Relaxed surfaces of Ga2S3 (R-3m)

Miller indices refer to the conventional cell with roughly a = 3.5 Å, c = 26.1 Å. A slab's termination, or an adsorbate's site, needn't be the most stable one. Unless it was free, the lattice is the bulk crystal's, which may come from another functional.

A (0001) slab (2 Ga and 3 S atoms), relaxed in RPBE with the first atom held:
5
Lattice="3.4972 0 0 -1.7486 3.0287 0 0 0 19.6521" pbc="T T F"
S 0 2.019 9.826
S 0 0 6.896
Ga 1.749 1.01 8.089
Ga 0 0 11.563
S 1.749 1.01 12.756

A (0001) slab with O added as an adsorbate (6 Ga, 1 O and 9 S atoms), relaxed in RPBE with the first 9 atoms held:
16
Lattice="0 6.0574 0 -5.2458 3.0287 0 0 0 19.6521" pbc="T T F"
S 0 0 5.646
S -1.749 3.029 5.646
S -3.497 6.057 5.646
Ga -1.749 1.01 6.839
Ga -3.497 4.038 6.839
Ga 0 4.038 6.839
S -3.497 2.019 8.576
S 0 2.019 8.576
S -1.749 5.048 8.576
Ga -1.587 2.933 10.301
Ga -0.162 5.963 10.302
Ga -3.498 6.245 10.301
S -3.497 4.038 11.256
S -0.001 4.037 11.624
S -1.749 7.066 11.624
O -3.499 4.037 12.77

A (0001) slab with CO added as an adsorbate (1 C, 6 Ga, 1 O and 9 S atoms), relaxed in RPBE with the first 9 atoms held:
17
Lattice="0 6.0574 0 -5.2458 3.0287 0 0 0 19.6521" pbc="T T F"
S 0 0 5.646
S -1.749 3.029 5.646
S -3.497 6.057 5.646
Ga -1.749 1.01 6.839
Ga -3.497 4.038 6.839
Ga 0 4.038 6.839
S -3.497 2.019 8.576
S 0 2.019 8.576
S -1.749 5.048 8.576
Ga -1.742 3.025 10.314
Ga -3.492 6.054 10.315
Ga -5.24 9.082 10.315
S -1.743 1.006 11.507
S -3.491 4.035 11.507
S -5.24 7.063 11.508
O -4.854 4.979 15.747
C -0.002 0.882 15.798

A (0001) slab (6 Ga and 9 S atoms), relaxed in RPBE with the first 9 atoms held:
15
Lattice="0 6.0574 0 -5.2458 3.0287 0 0 0 19.6521" pbc="T T F"
S 0 0 5.646
S -1.749 3.029 5.646
S -3.497 6.057 5.646
Ga -1.749 1.01 6.839
Ga -3.497 4.038 6.839
Ga 0 4.038 6.839
S -3.497 2.019 8.576
S 0 2.019 8.576
S -1.749 5.048 8.576
Ga -1.742 3.025 10.314
Ga -3.492 6.054 10.315
Ga -5.24 9.082 10.315
S -1.743 1.006 11.507
S -3.491 4.035 11.507
S -5.24 7.063 11.508

A (0001) slab with CO added as an adsorbate (1 C, 6 Ga, 1 O and 9 S atoms), relaxed in r2SCAN with the first 9 atoms held:
17
Lattice="0 6.0574 0 -5.2458 3.0287 0 0 0 19.578" pbc="T T F"
S 0 0 5.687
S -1.749 3.029 5.687
S -3.497 6.057 5.687
Ga -1.749 1.01 6.835
Ga -3.497 4.038 6.835
Ga 0 4.038 6.835
S -3.497 2.019 8.539
S 0 2.019 8.539
S -1.749 5.048 8.539
Ga -3.496 2.02 10.715
Ga -0.002 2.02 10.716
Ga -1.749 5.045 10.716
S 0 0 11.802
S -1.75 3.028 11.806
S -3.497 6.057 11.802
C -4.738 7.385 15.125
O -3.826 7.973 15.429

A (0001) slab with N added as an adsorbate (6 Ga, 1 N and 9 S atoms, net moment 1 μB), relaxed in RPBE with the first 9 atoms held:
16
Lattice="0 6.0574 0 -5.2458 3.0287 0 0 0 19.6521" pbc="T T F"
S 0 0 5.646
S -1.749 3.029 5.646
S -3.497 6.057 5.646
Ga -1.749 1.01 6.839
Ga -3.497 4.038 6.839
Ga 0 4.038 6.839
S -3.497 2.019 8.576
S 0 2.019 8.576
S -1.749 5.048 8.576
Ga -0.159 5.969 10.213
Ga -1.516 2.949 10.256
Ga -3.452 6.302 10.259
S -3.455 4.065 11.323
S -1.695 1.034 11.604
S -5.201 7.105 11.604
N -3.465 4.059 12.879

A (0001) slab with H added as an adsorbate (6 Ga, 1 H and 9 S atoms, net moment 0.7 μB), relaxed in RPBE with the first 9 atoms held:
16
Lattice="0 6.0574 0 -5.2458 3.0287 0 0 0 19.6521" pbc="T T F"
S 0 0 5.646
S -1.749 3.029 5.646
S -3.497 6.057 5.646
Ga -1.749 1.01 6.839
Ga -3.497 4.038 6.839
Ga 0 4.038 6.839
S -3.497 2.019 8.576
S 0 2.019 8.576
S -1.749 5.048 8.576
Ga -1.571 2.94 10.21
Ga -0.179 5.965 10.209
Ga -3.494 6.267 10.218
S -3.492 4.051 11.306
S -1.745 1.024 11.573
S -5.243 7.079 11.572
H -3.464 4.078 12.664

A (0001) slab with H added as an adsorbate (6 Ga, 1 H and 9 S atoms), relaxed in RPBE with the first 9 atoms held:
16
Lattice="0 6.0574 0 -5.2458 3.0287 0 0 0 19.6521" pbc="T T F"
S 0 0 5.646
S -1.749 3.029 5.646
S -3.497 6.057 5.646
Ga -1.749 1.01 6.839
Ga -3.497 4.038 6.839
Ga 0 4.038 6.839
S -3.497 2.019 8.576
S 0 2.019 8.576
S -1.749 5.048 8.576
Ga -1.724 2.828 10.154
Ga -3.703 6.222 10.188
Ga -0.385 5.878 10.37
S -3.694 3.959 11.294
S -0.204 3.925 11.612
S -1.982 7.01 11.608
H -3.774 3.936 12.65

A (0001) slab (6 Ga and 9 S atoms), relaxed in RPBE with the first 9 atoms held:
15
Lattice="0 6.0574 0 -5.2458 3.0287 0 0 0 19.6521" pbc="T T F"
S 0 0 5.646
S -1.749 3.029 5.646
S -3.497 6.057 5.646
Ga -1.749 1.01 6.839
Ga -3.497 4.038 6.839
Ga 0 4.038 6.839
S -3.497 2.019 8.576
S 0 2.019 8.576
S -1.749 5.048 8.576
Ga -3.494 2.019 10.787
Ga -5.241 5.05 10.787
Ga -1.746 5.05 10.787
S -5.243 3.03 11.926
S -1.745 3.03 11.925
S -3.494 6.059 11.929

A (0001) slab with C added as an adsorbate (1 C, 6 Ga and 9 S atoms), relaxed in RPBE with the first 9 atoms held:
16
Lattice="0 6.0574 0 -5.2458 3.0287 0 0 0 19.6521" pbc="T T F"
S 0 0 5.646
S -1.749 3.029 5.646
S -3.497 6.057 5.646
Ga -1.749 1.01 6.839
Ga -3.497 4.038 6.839
Ga 0 4.038 6.839
S -3.497 2.019 8.576
S 0 2.019 8.576
S -1.749 5.048 8.576
Ga 0 0.2 10.139
Ga -1.922 2.928 10.14
Ga -3.324 5.956 10.141
S -3.498 4.036 11.58
S -1.748 7.065 11.58
C -0.036 4.459 15.731
S -0.033 2.91 15.762

A (0001) slab (2 Ga and 3 S atoms), relaxed in RPBE with the first atom held:
5
Lattice="3.5268 0 0 -1.7634 3.0543 0 0 0 19.6686" pbc="T T F"
S 0 2.036 9.834
S 0 0 6.919
Ga 1.763 1.018 8.099
Ga 0 0 11.569
S 1.763 1.018 12.75

A (0001) slab with O added as an adsorbate (6 Ga, 1 O and 9 S atoms), relaxed in RPBE with the first 9 atoms held:
16
Lattice="0 6.1086 0 -5.2902 3.0543 0 0 0 19.6686" pbc="T T F"
S 0 0 5.669
S -1.763 3.054 5.669
S -3.527 6.109 5.669
Ga -1.763 1.018 6.849
Ga -3.527 4.072 6.849
Ga 0 4.072 6.849
S -3.527 2.036 8.584
S 0 2.036 8.584
S -1.763 5.09 8.584
Ga -1.601 2.959 10.305
Ga -0.164 6.015 10.307
Ga -3.529 6.297 10.305
S -3.528 4.072 11.256
S -0.002 4.072 11.613
S -1.765 7.126 11.613
O -3.53 4.071 12.77

A (0001) slab with CO added as an adsorbate (1 C, 6 Ga, 1 O and 9 S atoms), relaxed in RPBE with the first 9 atoms held:
17
Lattice="0 6.1086 0 -5.2902 3.0543 0 0 0 19.6686" pbc="T T F"
S 0 0 5.669
S -1.763 3.054 5.669
S -3.527 6.109 5.669
Ga -1.763 1.018 6.849
Ga -3.527 4.072 6.849
Ga 0 4.072 6.849
S -3.527 2.036 8.584
S 0 2.036 8.584
S -1.763 5.09 8.584
Ga -1.756 3.05 10.32
Ga -3.52 6.104 10.322
Ga -5.283 9.158 10.321
S -1.757 1.014 11.501
S -3.52 4.068 11.5
S -5.284 7.122 11.502
O -4.93 5.019 15.747
C -0.003 0.885 15.781

A (0001) slab (6 Ga and 9 S atoms), relaxed in RPBE with the first 9 atoms held:
15
Lattice="0 6.1086 0 -5.2902 3.0543 0 0 0 19.6686" pbc="T T F"
S 0 0 5.669
S -1.763 3.054 5.669
S -3.527 6.109 5.669
Ga -1.763 1.018 6.849
Ga -3.527 4.072 6.849
Ga 0 4.072 6.849
S -3.527 2.036 8.584
S 0 2.036 8.584
S -1.763 5.09 8.584
Ga -1.756 3.05 10.32
Ga -3.52 6.104 10.322
Ga -5.283 9.158 10.321
S -1.757 1.014 11.501
S -3.52 4.068 11.5
S -5.284 7.122 11.502
